Relaxed structures: YSCl

In YSCl, every S atom was replaced by O or Se. Each began in the structure of YSCl, and the atoms and the lattice relaxed within its symmetry.

YSCl (Pmmn), relaxed in HSE06+D3 (VASP):
{"group": "Pmmn", "origin": 2, "cell": {"a": 3.995, "b": 5.334, "c": 7.683}, "sites": [["Cl", "2b", 0.25, 0.75, 0.3791], ["S", "2b", 0.25, 0.75, 0.9079], ["Y", "2a", 0.25, 0.25, 0.8486]]}

YSCl (Pmmn), relaxed in rev-vdW-DF2 (VASP):
{"group": "Pmmn", "origin": 2, "cell": {"a": 3.983, "b": 5.344, "c": 7.436}, "sites": [["Cl", "2b", 0.25, 0.75, 0.393], ["S", "2b", 0.25, 0.75, 0.9026], ["Y", "2a", 0.25, 0.25, 0.8442]]}

YSCl (Pmmn), relaxed in r2SCAN+D3(BJ) (VASP):
{"group": "Pmmn", "origin": 2, "cell": {"a": 3.995, "b": 5.341, "c": 7.441}, "sites": [["Cl", "2b", 0.25, 0.75, 0.3923], ["S", "2b", 0.25, 0.75, 0.9039], ["Y", "2a", 0.25, 0.25, 0.8437]]}

YOCl (Pmmn), relaxed in HSE06+D3 (VASP):
{"group": "Pmmn", "origin": 2, "cell": {"a": 3.757, "b": 4.15, "c": 8.522}, "sites": [["Cl", "2b", 0.25, 0.75, 0.3445], ["O", "2b", 0.25, 0.75, 0.9694], ["Y", "2a", 0.25, 0.25, 0.877]]}

YOCl (Pmmn), relaxed in rev-vdW-DF2 (VASP):
{"group": "Pmmn", "origin": 2, "cell": {"a": 3.769, "b": 4.166, "c": 8.298}, "sites": [["Cl", "2b", 0.25, 0.75, 0.3552], ["O", "2b", 0.25, 0.75, 0.968], ["Y", "2a", 0.25, 0.25, 0.8728]]}

YOCl (Pmmn), relaxed in r2SCAN+D3(BJ) (VASP):
{"group": "Pmmn", "origin": 2, "cell": {"a": 3.769, "b": 4.159, "c": 8.261}, "sites": [["Cl", "2b", 0.25, 0.75, 0.3559], ["O", "2b", 0.25, 0.75, 0.9682], ["Y", "2a", 0.25, 0.25, 0.8725]]}

YSeCl (Pmmn), relaxed in rev-vdW-DF2 (VASP):
{"group": "Pmmn", "origin": 2, "cell": {"a": 4.027, "b": 5.617, "c": 7.549}, "sites": [["Cl", "2b", 0.25, 0.75, 0.3863], ["Se", "2b", 0.25, 0.75, 0.8857], ["Y", "2a", 0.25, 0.25, 0.8438]]}

YSeCl (Pmmn), held on the lattice of YSCl, relaxed in HSE06+D3 (VASP):
{"group": "Pmmn", "origin": 2, "cell": {"a": 3.995, "b": 5.334, "c": 7.683}, "sites": [["Cl", "2b", 0.25, 0.75, 0.3929], ["Se", "2b", 0.25, 0.75, 0.9015], ["Y", "2a", 0.25, 0.25, 0.832]]}

YSeCl (Pmmn), held on the lattice of YSCl, relaxed in rev-vdW-DF2 (VASP):
{"group": "Pmmn", "origin": 2, "cell": {"a": 3.983, "b": 5.344, "c": 7.436}, "sites": [["Cl", "2b", 0.25, 0.75, 0.4064], ["Se", "2b", 0.25, 0.75, 0.896], ["Y", "2a", 0.25, 0.25, 0.8275]]}

YSeCl (Pmmn), held on the lattice of YSCl, relaxed in r2SCAN+D3(BJ) (VASP):
{"group": "Pmmn", "origin": 2, "cell": {"a": 3.995, "b": 5.341, "c": 7.441}, "sites": [["Cl", "2b", 0.25, 0.75, 0.4049], ["Se", "2b", 0.25, 0.75, 0.8971], ["Y", "2a", 0.25, 0.25, 0.8277]]}
